Relaxed structures from a DFT study of F on O's site next to interstitial H in BeO (P63mc)

They can include metastable forms and reference structures, such as a clean host or a free molecule. Learned potentials proposed many of the starting structures, and made any amorphous part.

A periodic cell (Be112FHO111, charge +2), relaxed in DD-r2SCAN (33.8% exact exchange):
225
Lattice="-1.3347 -11.5586 4.3327 -9.3427 -6.9352 -4.3327 9.3427 2.3117 -8.6653" pbc="T T T"
O -0.008 -7.71 -11.363
O -1.34 -5.396 -11.36
O 1.329 -5.396 -11.362
O 2.643 -3.078 -11.385
Be -0.005 -6.166 -10.829
Be 1.303 -3.858 -10.835
O 4.009 -3.832 -9.254
O -1.344 -13.101 -9.196
O -0.002 -10.785 -9.194
O -1.337 -8.477 -9.189
O 1.333 -8.47 -9.196
O -2.672 -6.164 -9.185
O 0 -6.162 -9.196
O 2.675 -6.156 -9.198
O 1.343 -3.848 -9.198
F 5.338 -1.557 -9.121
Be -1.345 -14.642 -8.667
Be -0.024 -12.324 -8.668
Be 1.326 -10.002 -8.666
Be 0.002 -7.701 -8.662
Be 2.669 -7.703 -8.666
Be -4.005 -5.392 -8.658
Be -1.331 -5.393 -8.664
Be 1.334 -5.394 -8.666
Be 4.006 -5.402 -8.668
Be 2.661 -3.077 -8.662
Be -1.327 -10.014 -8.642
Be -2.663 -7.703 -8.649
Be 6.791 -0.703 -8.611
H 5.34 -3.269 -7.784
O 2.643 -12.315 -7.066
O -1.345 -14.642 -7.029
O -2.672 -12.334 -7.017
O -0.005 -12.329 -7.03
O -4.004 -10.019 -7.017
O -1.331 -10.018 -7.018
O 1.336 -10.016 -7.028
O 4.004 -10.021 -7.031
O -5.341 -7.706 -7.02
O -2.668 -7.706 -7.02
O 0.003 -7.706 -7.029
O 2.671 -7.705 -7.03
O 5.336 -7.698 -7.03
O -4.005 -5.389 -6.999
O -1.332 -5.397 -7.027
O 1.338 -5.393 -7.031
O 4.004 -5.38 -7.032
O 6.671 -5.379 -7.032
O 0.004 -3.082 -7.032
O 2.68 -3.087 -7.028
O 7.996 -3.086 -7.028
O 4.007 -0.773 -7.026
O 6.669 -0.773 -7.026
O 5.338 -3.099 -6.853
Be -2.678 -15.409 -6.495
Be -4.006 -13.104 -6.488
Be -1.343 -13.102 -6.496
Be 1.314 -13.096 -6.512
Be -5.341 -10.793 -6.49
Be -2.668 -10.792 -6.49
Be -0.001 -10.786 -6.496
Be 2.668 -10.772 -6.504
Be -4.005 -8.481 -6.497
Be -1.327 -8.48 -6.497
Be 1.336 -8.474 -6.5
Be 4.004 -8.471 -6.499
Be -5.353 -6.172 -6.511
Be -2.656 -6.172 -6.511
Be 0.008 -6.169 -6.504
Be 2.664 -6.172 -6.498
Be 5.336 -6.165 -6.491
Be -1.322 -3.856 -6.515
Be 1.327 -3.857 -6.499
Be 2.658 -1.548 -6.479
Be 8.018 -1.547 -6.479
Be 6.674 0.79 -6.481
Be 3.933 -3.896 -6.418
Be 6.743 -3.895 -6.417
Be 5.338 -1.481 -6.443
O -2.67 -15.412 -4.856
O -6.678 -13.104 -4.855
O -4.005 -13.105 -4.852
O -1.332 -13.102 -4.861
O 1.348 -13.098 -4.868
O -5.341 -10.791 -4.858
O -2.668 -10.791 -4.858
O 0.006 -10.793 -4.859
O 2.674 -10.802 -4.861
O 5.333 -10.802 -4.861
O -6.682 -8.481 -4.864
O -4.005 -8.481 -4.864
O -1.327 -8.482 -4.863
O 1.339 -8.479 -4.862
O 4.004 -8.484 -4.862
O 6.667 -8.477 -4.863
O -5.345 -6.171 -4.853
O -2.665 -6.171 -4.853
O 0.008 -6.168 -4.868
O 2.674 -6.168 -4.862
O 5.336 -6.164 -4.859
O -1.316 -3.853 -4.878
O 1.341 -3.853 -4.863
O 2.671 -1.543 -4.856
O -5.34 -15.414 -4.85
O 3.994 -3.861 -4.827
O 6.684 -3.86 -4.827
O 5.338 -1.537 -4.844
Be -5.348 -7.737 -4.352
Be -2.661 -7.737 -4.352
Be -4.005 -5.461 -4.437
Be -1.305 -5.392 -4.358
Be -6.675 -14.641 -4.331
Be -4.005 -14.641 -4.33
Be -1.336 -14.64 -4.334
Be -5.34 -12.331 -4.333
Be -2.671 -12.331 -4.332
Be -0.021 -12.326 -4.33
Be 2.55 -12.262 -4.278
Be -6.675 -10.025 -4.334
Be -4.004 -10.029 -4.334
Be -1.333 -10.024 -4.333
Be 1.324 -10.004 -4.329
Be 4.003 -10.01 -4.322
Be 6.682 -10.003 -4.33
Be -8.014 -7.709 -4.336
Be 0.007 -7.709 -4.335
Be 2.671 -7.707 -4.329
Be 5.335 -7.706 -4.328
Be 1.344 -5.397 -4.333
Be 4.002 -5.408 -4.309
Be 6.668 -5.407 -4.31
Be 0.02 -3.076 -4.336
Be 2.662 -3.082 -4.31
Be 5.338 -3.088 -4.301
Be 3.996 -0.768 -4.316
Be -4.005 -3.799 -2.846
O -8.012 -16.955 -2.694
O -6.669 -14.645 -2.675
O -4.011 -14.646 -2.674
O -8.014 -12.33 -2.698
O -5.34 -12.328 -2.697
O -2.666 -12.33 -2.697
O 0.007 -12.335 -2.697
O -6.68 -10.023 -2.696
O -4.004 -10.019 -2.696
O -1.329 -10.024 -2.696
O 1.338 -10.02 -2.694
O 4.003 -10.02 -2.689
O -5.349 -7.723 -2.715
O -2.661 -7.723 -2.715
O 0.003 -7.707 -2.695
O 2.67 -7.708 -2.692
O 5.334 -7.708 -2.691
O -1.31 -5.389 -2.72
O 1.343 -5.395 -2.696
O 4.005 -5.399 -2.683
O -2.645 -3.068 -2.733
O 0.002 -3.082 -2.697
O 2.667 -3.082 -2.686
O 1.331 -0.771 -2.697
O -4.005 -5.385 -2.589
Be -8.022 -15.414 -2.182
Be -5.339 -15.407 -2.191
Be -9.335 -13.102 -2.166
Be -6.675 -13.087 -2.179
Be -4.003 -13.086 -2.179
Be -1.335 -13.1 -2.167
Be -8.011 -10.79 -2.166
Be -5.341 -10.788 -2.169
Be -2.667 -10.791 -2.168
Be 0.001 -10.792 -2.163
Be -6.692 -8.497 -2.169
Be -4.005 -8.493 -2.174
Be -1.317 -8.497 -2.169
Be 1.339 -8.475 -2.163
Be 4.003 -8.471 -2.16
Be -5.468 -6.233 -2.238
Be -2.542 -6.233 -2.239
Be 0.03 -6.169 -2.17
Be 2.674 -6.168 -2.159
Be 1.339 -3.855 -2.164
Be -1.316 -3.848 -2.18
Be 0 -1.537 -2.169
Be 2.661 -1.545 -2.165
Be 2.667 -10.769 -2.148
Be -4.005 -5.398 -0.947
O -2.677 -6.143 -0.589
O -9.353 -17.727 -0.536
O -8.029 -15.412 -0.545
O -6.679 -13.086 -0.542
O -4 -13.086 -0.542
O -1.333 -13.098 -0.53
O -5.339 -10.782 -0.531
O -2.67 -10.781 -0.531
O -0.001 -10.786 -0.529
O 2.67 -10.788 -0.519
O -4.005 -8.463 -0.537
O -1.342 -8.467 -0.533
O 1.333 -8.475 -0.524
O -0.011 -6.159 -0.533
O -1.349 -3.851 -0.535
O 1.33 -3.856 -0.529
O -0.007 -1.544 -0.529
O -5.34 -15.423 -0.397
Be -6.76 -14.593 -0.052
Be -3.92 -14.593 -0.052
Be -8.039 -16.951 -0.025
Be -5.339 -12.316 -0.007
Be -2.66 -12.313 -0.003
Be -0.002 -12.325 0.002
Be -4.004 -10.017 -0.001
Be -1.336 -10.015 -0.002
Be 1.329 -10.016 0.001
Be -2.674 -7.714 -0.003
Be -0.002 -7.704 -0.003
Be -1.328 -5.388 0.004
Be 1.334 -5.395 0
Be 0.019 -3.078 0.002
O -2.672 -12.326 1.636
O -1.339 -10.014 1.633
O -0.005 -7.703 1.633
Be -4.003 -13.083 2.16
Be -2.673 -10.783 2.164
Be -0.01 -10.792 2.16
Be -1.334 -8.483 2.164

A periodic cell (Be112FHO111), relaxed in DD-r2SCAN (33.8% exact exchange):
225
Lattice="-1.3347 -11.5586 4.3327 -9.3427 -6.9352 -4.3327 9.3427 2.3117 -8.6653" pbc="T T T"
O 0.007 -7.702 -11.357
O -1.323 -5.384 -11.356
O 1.348 -5.393 -11.358
O 2.681 -3.087 -11.374
Be 0.009 -6.16 -10.828
Be 1.36 -3.848 -10.812
F 4.001 -4.321 -9.551
O -1.335 -13.102 -9.194
O 0 -10.792 -9.194
O -1.332 -8.472 -9.191
O 1.324 -8.5 -9.195
O -2.663 -6.154 -9.191
O 0.01 -6.155 -9.192
O 2.646 -6.243 -9.208
O 1.396 -3.827 -9.168
O 5.408 -1.44 -9.215
Be -1.328 -14.638 -8.659
Be -0.005 -12.328 -8.668
Be -1.328 -10.014 -8.656
Be 1.331 -10.031 -8.662
Be 2.654 -7.754 -8.666
Be -2.661 -7.695 -8.658
Be 0.004 -7.704 -8.664
Be 4.003 -5.589 -8.687
Be -1.326 -5.388 -8.662
Be 1.354 -5.389 -8.66
Be 0.015 -3.077 -8.658
Be 4.004 -0.78 -8.661
Be 6.71 -0.718 -8.662
Be 2.643 -2.902 -8.538
Be 5.365 -2.9 -8.538
H 4.005 -2.812 -8.456
O 4.004 -5.372 -7.078
O -1.318 -14.641 -7.018
O -2.67 -12.334 -7.026
O -0.008 -12.323 -7.038
O 2.668 -12.328 -7.028
O -4.004 -10.023 -7.035
O -1.334 -10.011 -7.025
O 1.335 -10.018 -7.024
O 4.004 -10.02 -7.026
O -5.34 -7.705 -7.023
O -2.663 -7.701 -7.029
O 0.003 -7.704 -7.027
O 2.672 -7.708 -7.028
O 5.338 -7.708 -7.028
O -4.004 -5.394 -7.029
O -1.333 -5.394 -7.026
O 1.334 -5.392 -7.024
O 6.673 -5.391 -7.025
O -0.012 -3.082 -7.022
O 8.021 -3.078 -7.022
O 4.004 -0.765 -7.012
O 6.687 -0.749 -7.019
O 2.599 -3.054 -6.93
O 5.409 -3.052 -6.929
Be -2.658 -15.405 -6.495
Be -4.005 -13.1 -6.499
Be -1.333 -13.097 -6.495
Be 1.326 -13.086 -6.502
Be -5.34 -10.791 -6.507
Be -2.669 -10.79 -6.503
Be -0.003 -10.781 -6.497
Be 2.669 -10.788 -6.488
Be -3.996 -8.482 -6.516
Be -1.333 -8.472 -6.496
Be 1.335 -8.476 -6.494
Be 4.004 -8.478 -6.496
Be -5.34 -6.164 -6.505
Be -2.667 -6.163 -6.501
Be 0 -6.165 -6.496
Be 2.666 -6.157 -6.504
Be 5.341 -6.157 -6.504
Be -1.34 -3.854 -6.496
Be 1.305 -3.855 -6.465
Be 6.703 -3.852 -6.465
Be 4.004 -3.813 -6.515
Be 2.656 -1.512 -6.458
Be 5.353 -1.511 -6.458
Be 8.014 -1.534 -6.494
Be 6.683 0.786 -6.493
O -5.336 -15.408 -4.863
O -2.655 -15.407 -4.859
O -6.679 -13.103 -4.864
O -4.008 -13.102 -4.864
O -1.344 -13.093 -4.858
O 1.266 -13 -4.883
O -5.341 -10.796 -4.871
O -2.67 -10.792 -4.866
O -0.018 -10.754 -4.861
O 2.67 -10.774 -4.854
O 5.358 -10.752 -4.861
O -6.689 -8.495 -4.891
O -3.99 -8.493 -4.891
O -1.339 -8.466 -4.86
O 1.334 -8.467 -4.86
O 4.006 -8.468 -4.861
O 6.681 -8.464 -4.859
O -5.34 -6.172 -4.869
O -2.672 -6.164 -4.864
O -0.004 -6.164 -4.857
O 2.671 -6.158 -4.869
O 5.335 -6.158 -4.87
O -1.338 -3.857 -4.859
O 4.004 -3.85 -4.866
O 1.319 -3.861 -4.838
O 6.689 -3.858 -4.839
O 2.667 -1.524 -4.837
O 5.342 -1.523 -4.836
Be -5.34 -7.751 -4.405
Be -3.999 -5.391 -4.35
Be -5.336 -16.947 -4.333
Be -6.675 -14.641 -4.335
Be -3.999 -14.641 -4.333
Be -5.343 -12.336 -4.337
Be -2.676 -12.331 -4.333
Be -0.036 -12.278 -4.331
Be -6.678 -10.033 -4.346
Be -4.004 -10.031 -4.346
Be -1.346 -10.002 -4.332
Be 1.334 -10.009 -4.33
Be 4.006 -10.009 -4.33
Be 6.685 -9.999 -4.328
Be -8.005 -7.707 -4.337
Be -2.674 -7.704 -4.337
Be -0.003 -7.703 -4.329
Be 2.67 -7.7 -4.334
Be 5.34 -7.7 -4.334
Be -1.34 -5.396 -4.326
Be 1.33 -5.398 -4.325
Be 4.003 -5.387 -4.336
Be 6.676 -5.396 -4.327
Be -2.668 -3.085 -4.334
Be -0.007 -3.085 -4.321
Be 2.665 -3.083 -4.336
Be 5.342 -3.082 -4.337
Be 4.004 -0.758 -4.32
O -5.34 -7.799 -2.816
O -8.01 -16.953 -2.696
O -6.676 -14.646 -2.698
O -4.007 -14.646 -2.697
O -8.009 -12.34 -2.699
O -5.341 -12.344 -2.7
O -2.672 -12.336 -2.697
O -0.013 -12.31 -2.686
O -6.679 -10.048 -2.709
O -4.001 -10.047 -2.71
O -1.344 -10.01 -2.693
O 1.332 -10.011 -2.692
O 4.008 -10.011 -2.693
O -2.683 -7.704 -2.693
O -0.007 -7.704 -2.693
O 2.669 -7.704 -2.697
O 5.345 -7.703 -2.696
O -4.018 -5.398 -2.708
O -1.35 -5.396 -2.684
O 1.328 -5.4 -2.691
O 4.002 -5.397 -2.7
O -2.664 -3.078 -2.705
O -0.004 -3.082 -2.688
O 2.666 -3.089 -2.702
O 1.327 -0.768 -2.696
Be -5.34 -6.252 -2.377
Be -8.011 -15.412 -2.17
Be -5.341 -15.412 -2.17
Be -9.339 -13.102 -2.165
Be -6.675 -13.108 -2.168
Be -4.005 -13.107 -2.168
Be -1.338 -13.1 -2.162
Be -8.012 -10.803 -2.168
Be -5.34 -10.809 -2.174
Be -2.667 -10.8 -2.169
Be -0.007 -10.775 -2.162
Be 2.67 -10.781 -2.165
Be -6.677 -8.516 -2.198
Be -4.002 -8.515 -2.198
Be -1.344 -8.471 -2.163
Be 1.332 -8.472 -2.166
Be 4.006 -8.472 -2.167
Be -0.011 -6.166 -2.162
Be 2.666 -6.166 -2.167
Be -1.338 -3.851 -2.16
Be 1.331 -3.857 -2.169
Be -3.998 -3.839 -2.169
Be -0.002 -1.54 -2.162
Be 2.659 -1.548 -2.183
Be -2.696 -6.16 -2.146
O -9.342 -17.724 -0.533
O -8.01 -15.412 -0.533
O -5.341 -15.413 -0.533
O -6.675 -13.109 -0.53
O -4.003 -13.107 -0.531
O -1.334 -13.106 -0.526
O -5.339 -10.814 -0.532
O -2.659 -10.81 -0.531
O -0.003 -10.779 -0.526
O 2.67 -10.779 -0.526
O -3.983 -8.553 -0.543
O -1.346 -8.466 -0.527
O 1.33 -8.472 -0.529
O -0.018 -6.165 -0.527
O -2.733 -6.137 -0.502
O 1.331 -3.861 -0.533
O -1.325 -3.844 -0.523
O 0.003 -1.537 -0.525
Be -8.015 -16.95 -0.018
Be -6.675 -14.644 0.001
Be -5.339 -12.346 0.002
Be -2.665 -12.341 0.002
Be -0.008 -12.322 0.007
Be -3.989 -10.065 -0.001
Be -1.339 -10.014 -0.001
Be 1.332 -10.012 -0.001
Be -2.69 -7.699 0.004
Be -0.009 -7.704 0.001
Be -1.35 -5.388 0.008
Be 1.326 -5.4 -0.002
Be 0.007 -3.081 0.002
O -2.668 -12.327 1.638
O -1.337 -10.016 1.635
O -0.003 -7.708 1.638
Be -4 -13.094 2.168
Be -2.668 -10.786 2.17
Be -0.004 -10.788 2.163
Be -1.337 -8.478 2.166

A periodic cell (Be112FHO111, charge -2), relaxed in DD-r2SCAN (33.8% exact exchange):
225
Lattice="-1.3347 -11.5586 4.3327 -9.3427 -6.9352 -4.3327 9.3427 2.3117 -8.6653" pbc="T T T"
O 2.584 -3.042 -11.545
O 0.005 -7.702 -11.357
O -1.324 -5.394 -11.357
O 1.344 -5.388 -11.369
Be 0.015 -6.158 -10.825
Be 1.353 -3.834 -10.838
F 3.999 -3.42 -9.865
O 5.425 -1.45 -9.3
O -1.328 -13.106 -9.201
O 0.005 -10.777 -9.204
O -1.329 -8.474 -9.193
O 1.339 -8.474 -9.193
O -2.66 -6.161 -9.196
O 0.019 -6.161 -9.192
O 2.693 -6.164 -9.177
O 1.375 -3.851 -9.21
Be -1.337 -14.642 -8.669
Be -0.007 -12.316 -8.684
Be -1.332 -10.016 -8.653
Be 1.337 -10.015 -8.663
Be -2.667 -7.709 -8.667
Be 0.007 -7.699 -8.665
Be 2.674 -7.695 -8.651
Be -1.314 -5.391 -8.675
Be 1.387 -5.363 -8.653
Be 0.055 -3.085 -8.669
Be 6.669 -0.765 -8.685
Be 8.013 1.542 -8.662
Be 2.904 -3.141 -8.551
Be 4.009 -1.018 -8.631
Be 4.011 -5.377 -8.458
Be 5.089 -3.187 -8.541
H 4.012 -2.408 -8.133
O -0.029 -12.309 -7.067
O 2.667 -12.334 -7.079
O -1.342 -14.64 -7.034
O -2.671 -12.332 -7.006
O -3.993 -10.016 -7.002
O -1.334 -10.009 -7.018
O 1.329 -10.031 -7.03
O 4.006 -10.029 -7.03
O -5.339 -7.704 -7.025
O -2.662 -7.705 -7.034
O -0.002 -7.712 -7.025
O 2.65 -7.747 -7.012
O 5.354 -7.744 -7.014
O -3.998 -5.389 -7.043
O -1.325 -5.394 -7.041
O 1.336 -5.413 -7.003
O 6.67 -5.41 -7.006
Be 4.004 -3.944 -6.967
O -0.012 -3.088 -7.026
O 8.021 -3.085 -7.025
O 6.68 -0.764 -7.027
O 4.004 -0.748 -6.959
O 4.001 -5.589 -6.854
O 2.572 -3.085 -6.889
O 5.436 -3.085 -6.881
Be -2.659 -15.414 -6.493
Be -4.007 -13.105 -6.49
Be -1.333 -13.098 -6.496
Be 1.311 -13.09 -6.534
Be -5.339 -10.791 -6.514
Be -2.671 -10.785 -6.492
Be -0.005 -10.791 -6.495
Be 2.668 -10.816 -6.472
Be -3.997 -8.482 -6.512
Be -1.334 -8.476 -6.496
Be 1.329 -8.501 -6.488
Be 4.001 -8.492 -6.486
Be -5.338 -6.164 -6.528
Be -2.652 -6.168 -6.53
Be 0.007 -6.17 -6.498
Be -1.33 -3.851 -6.512
Be 1.319 -3.871 -6.451
Be 2.67 -1.561 -6.463
Be 5.341 -1.562 -6.464
Be 8.001 -1.543 -6.504
Be 6.676 0.763 -6.505
Be 2.647 -6.218 -6.424
Be 5.357 -6.214 -6.426
Be 6.691 -3.868 -6.449
O 1.247 -13.026 -4.958
O -5.335 -15.409 -4.861
O -2.653 -15.411 -4.863
O -6.681 -13.098 -4.856
O -4.006 -13.099 -4.854
O -1.348 -13.098 -4.862
O -5.34 -10.784 -4.855
O -2.673 -10.785 -4.851
O -0.021 -10.769 -4.861
O 2.667 -10.777 -4.862
O 5.361 -10.764 -4.865
O -6.679 -8.476 -4.877
O -3.999 -8.474 -4.877
O -1.342 -8.473 -4.859
O 1.324 -8.485 -4.851
O 6.68 -8.48 -4.858
O -5.339 -6.155 -4.897
O -2.645 -6.171 -4.914
O -0.006 -6.173 -4.856
O -1.336 -3.855 -4.875
O 4.004 -8.479 -4.849
O 2.641 -6.192 -4.801
O 5.366 -6.19 -4.803
O 1.308 -3.875 -4.816
O 6.703 -3.872 -4.814
O 2.664 -1.532 -4.824
O 5.345 -1.53 -4.823
O 4.004 -3.872 -4.728
Be -5.339 -7.724 -4.384
Be -3.954 -5.361 -4.442
Be -5.333 -16.952 -4.344
Be -6.677 -14.637 -4.347
Be -3.988 -14.64 -4.341
Be -5.341 -12.324 -4.336
Be -2.666 -12.331 -4.332
Be 0.002 -12.326 -4.348
Be -6.674 -10.015 -4.331
Be -4.006 -10.014 -4.332
Be -1.337 -10.012 -4.328
Be 1.348 -10.046 -4.336
Be 3.988 -10.044 -4.338
Be -8.008 -7.703 -4.339
Be -2.671 -7.699 -4.339
Be -0.003 -7.712 -4.328
Be 2.662 -7.724 -4.312
Be 5.34 -7.72 -4.311
Be -1.331 -5.395 -4.339
Be 1.326 -5.404 -4.303
Be 4.003 -5.381 -4.327
Be 6.682 -5.401 -4.305
Be -0.001 -3.087 -4.323
Be 2.693 -3.11 -4.341
Be 5.316 -3.109 -4.343
Be 1.334 -0.775 -4.335
Be 4.005 -0.773 -4.333
O -3.922 -5.352 -2.879
O -5.339 -7.692 -2.762
O -8.013 -16.948 -2.71
O -6.674 -14.63 -2.721
O -3.999 -14.633 -2.711
O -8.005 -12.322 -2.698
O -5.338 -12.32 -2.699
O -2.67 -12.322 -2.696
O -0.006 -12.322 -2.692
O -6.669 -10.003 -2.69
O -4.01 -10.003 -2.692
O -1.343 -10.008 -2.691
O 1.328 -10.016 -2.689
O 4.008 -10.018 -2.69
O -2.681 -7.696 -2.705
O -0.009 -7.705 -2.69
O 2.664 -7.72 -2.676
O 5.341 -7.719 -2.677
O -1.329 -5.391 -2.702
O 1.327 -5.4 -2.669
O 4.001 -5.416 -2.659
O -2.641 -3.06 -2.74
O 0 -3.081 -2.688
O 2.657 -3.082 -2.669
O 1.328 -0.772 -2.703
Be -5.34 -6.086 -2.602
Be -8.014 -15.394 -2.203
Be -5.336 -15.394 -2.203
Be -9.344 -13.089 -2.174
Be -6.673 -13.089 -2.175
Be -4 -13.091 -2.175
Be -1.325 -13.105 -2.174
Be -8.005 -10.778 -2.162
Be -5.339 -10.776 -2.159
Be -2.674 -10.779 -2.166
Be -0.002 -10.793 -2.172
Be 2.669 -10.793 -2.167
Be -1.352 -8.466 -2.161
Be 1.324 -8.483 -2.166
Be 4.006 -8.488 -2.164
Be -0.012 -6.162 -2.156
Be 2.668 -6.171 -2.159
Be -2.691 -6.142 -2.172
Be 1.334 -3.852 -2.159
Be -3.982 -3.839 -2.201
Be -1.338 -3.849 -2.168
Be 0 -1.545 -2.165
Be 2.663 -1.548 -2.18
Be -6.656 -8.447 -2.147
Be -4.022 -8.448 -2.149
O -9.367 -17.734 -0.582
O -8.014 -15.382 -0.591
O -5.333 -15.381 -0.591
O -6.671 -13.089 -0.545
O -4.001 -13.088 -0.544
O -1.337 -13.104 -0.531
O -5.339 -10.79 -0.523
O -2.673 -10.787 -0.533
O -0.008 -10.784 -0.53
O 2.669 -10.774 -0.518
O -4.024 -8.482 -0.515
O -1.354 -8.468 -0.53
O 1.323 -8.471 -0.531
O -2.712 -6.161 -0.545
O -0.018 -6.161 -0.526
O 1.335 -3.852 -0.519
O -1.32 -3.849 -0.533
O 0.005 -1.543 -0.529
Be -8.06 -16.921 -0.11
Be -6.674 -14.633 -0.027
Be -3.995 -14.628 -0.022
Be -5.339 -12.327 0.004
Be -2.666 -12.327 -0.005
Be -4.009 -10.009 0.012
Be -1.346 -10.007 -0.009
Be 1.33 -10.015 -0.012
Be -2.724 -7.673 0.012
Be -0.024 -7.697 -0.009
Be -1.393 -5.393 -0.003
Be 1.32 -5.392 0
Be -0.003 -3.085 0.004
O -2.659 -12.332 1.632
O -1.339 -10.017 1.624
O -0.008 -7.699 1.623
Be -0.015 -10.793 2.136
Be -4 -13.101 2.166
Be -2.665 -10.802 2.169
Be -1.342 -8.477 2.16
